Relaxed crystal structures

CaSi2B2O8 (P-1), relaxed in r2SCAN:
{"group": "P-1", "cell": {"a": 5.65, "b": 5.676, "c": 7.011, "alpha": 104.13, "beta": 90.91, "gamma": 95.82}, "sites": [["Ca", "2i", 0.0822, 0.3171, 0.2211], ["Si", "2i", 0.3152, 0.8254, 0.5109], ["Si", "2i", 0.4344, 0.9054, 0.1564], ["B", "2i", 0.0576, 0.2036, 0.7691], ["B", "2i", 0.3829, 0.5268, 0.7759], ["O", "2i", 0.0406, 0.7621, 0.4113], ["O", "2i", 0.1295, 0.8798, 0.109], ["O", "2i", 0.1906, 0.4353, 0.8792], ["O", "2i", 0.2422, 0.0202, 0.7376], ["O", "2i", 0.3014, 0.5797, 0.6021], ["O", "2i", 0.3873, 0.074, 0.3947], ["O", "2i", 0.4276, 0.6434, 0.2571], ["O", "2i", 0.4897, 0.2103, 0.0829]]}

B2O3 (Cmc21), relaxed in r2SCAN:
{"group": "Cmc2_1", "cell": {"a": 7.78, "b": 4.603, "c": 8.298}, "sites": [["B", "8b", 0.1646, 0.3072, 0], ["B", "8b", 0.1642, 0.0069, 0.2518], ["O", "4a", 0, 0.4075, 0.0282], ["O", "4a", 0, 0.0896, 0.2916], ["O", "8b", 0.2973, 0.5116, 0.0749], ["O", "8b", 0.2896, 0.2225, 0.3253]]}

Si2B2O7 (C2/m), relaxed in r2SCAN:
{"group": "C2/m", "cell": {"a": 5.716, "b": 7.309, "c": 4.218, "beta": 105.47}, "sites": [["Si", "4g", 0, 0.3146, 0], ["B", "4i", 0.2062, 0, 0.4078], ["O", "2c", 0, 0, 0.5], ["O", "4i", 0.3983, 0, 0.7344], ["O", "8j", 0.2277, 0.1652, 0.2087]]}

Si2B2O7 (C2), no spin, relaxed in r2SCAN:
{"group": "C2", "cell": {"a": 5.733, "b": 7.293, "c": 4.215, "beta": 105.71}, "sites": [["Si", "2a", 0, 0.3146, 0], ["Si", "2a", 0, 0.6869, 0], ["B", "4c", 0.201, 0.006, 0.4076], ["O", "2b", 0, 0.0521, 0.5], ["O", "4c", 0.3962, -0.0036, 0.734], ["O", "4c", 0.2368, 0.1679, 0.1932], ["O", "4c", 0.2085, 0.8397, 0.223]]}

B2O3 (Cc), relaxed in r2SCAN:
{"group": "Cc", "cell": {"a": 7.895, "b": 4.489, "c": 4.762, "beta": 121.69}, "sites": [["B", "4a", 0.333, 0.9027, 0], ["B", "4a", 0.6712, 0.9414, 0.0095], ["O", "4a", 0.836, 0.1255, 0.129], ["O", "4a", 0.2387, 0.1197, 0.1252], ["O", "4a", 0.0429, 0.5227, 0.1451]]}

B2O3 (Cc), relaxed in r2SCAN:
{"group": "Cc", "cell": {"a": 7.935, "b": 4.507, "c": 12.548, "beta": 101.4}, "sites": [["B", "4a", 0.331, 0.8979, 0.001], ["B", "4a", 0.6659, 0.938, 0.0006], ["B", "4a", 0.5531, 0.0885, 0.1643], ["B", "4a", 0.2172, 0.0789, 0.1617], ["B", "4a", 0.4297, 0.9192, 0.3308], ["B", "4a", 0.7656, 0.927, 0.3308], ["O", "4a", 0.8021, 0.1227, 0.0423], ["O", "4a", 0.2132, 0.1248, 0.0398], ["O", "4a", 0.0092, 0.5071, 0.0469], ["O", "4a", 0.1004, 0.8788, 0.1863], ["O", "4a", 0.9008, 0.5052, 0.2134], ["O", "4a", 0.691, 0.8739, 0.2137], ["O", "4a", 0.9032, 0.123, 0.3524], ["O", "4a", 0.1139, 0.5229, 0.3802], ["O", "4a", 0.3162, 0.1205, 0.381]]}
